Relaxed structures: Pbcm TlF(001) on P63/mmc MgMoN2(10-10)

2 cells of TlF(001) on 2 of MgMoN2(10-10), with [100] along [1-210]; the film is strained by −1.9% and −3.9% in the plane and +2.5% along its normal. The learned potential PET-MAD placed the film on the substrate, for up to three pairs of terminations. DFT then relaxed up to 6 Å on each side of the interface, with the rest of the substrate held and the rest of the film rigid, and the same atoms of each slab alone.

The strained slab of Pbcm TlF(001) alone (32 F and 32 Tl atoms), relaxed in r2SCAN+rVV10:
64
Lattice="5.8126 0 0 0 10.5045 0 0 0 32" pbc="T T F"
Tl 2.95 3.911 6.846
Tl 2.944 9.162 6.844
Tl 5.802 1.283 6.86
Tl 5.803 6.532 6.858
F 2.389 1.168 7.01
F 0.557 3.784 7.011
F 2.39 6.423 7.006
F 0.55 9.036 7.013
F 0.578 1.493 9.411
F 2.382 4.12 9.405
F 0.578 6.751 9.416
F 2.384 9.371 9.407
Tl 3.025 1.358 9.502
Tl 5.742 3.983 9.504
Tl 3.028 6.614 9.501
Tl 5.739 9.236 9.505
F 2.327 0.981 12.117
Tl 5.732 1.189 12.118
F 0.64 3.61 12.115
Tl 3.039 3.837 12.121
F 2.327 6.233 12.117
Tl 5.732 6.442 12.118
F 0.64 8.862 12.115
Tl 3.039 9.089 12.121
Tl 3.037 1.368 14.707
F 0.631 1.569 14.704
Tl 5.741 3.972 14.705
F 2.334 4.19 14.703
Tl 3.037 6.62 14.707
F 0.631 6.821 14.704
Tl 5.741 9.224 14.705
F 2.334 9.442 14.703
F 2.327 0.981 17.289
Tl 5.732 1.189 17.291
F 0.64 3.61 17.288
Tl 3.039 3.837 17.293
F 2.327 6.233 17.289
Tl 5.732 6.442 17.291
F 0.64 8.862 17.288
Tl 3.039 9.089 17.293
Tl 3.037 1.368 19.88
F 0.631 1.569 19.877
Tl 5.741 3.972 19.877
F 2.334 4.19 19.875
Tl 3.037 6.62 19.88
F 0.631 6.821 19.877
Tl 5.741 9.224 19.877
F 2.334 9.442 19.875
Tl 5.735 1.193 22.496
Tl 3.034 3.823 22.5
Tl 5.735 6.445 22.496
Tl 3.034 9.075 22.5
F 2.386 1.068 22.583
F 0.578 3.691 22.583
F 2.386 6.32 22.583
F 0.578 8.943 22.583
F 0.557 1.412 24.991
F 2.401 4.039 24.991
F 0.557 6.665 24.991
F 2.401 9.291 24.991
Tl 0.004 3.902 25.147
Tl 0.004 9.154 25.147
Tl 2.953 1.274 25.156
Tl 2.953 6.527 25.156
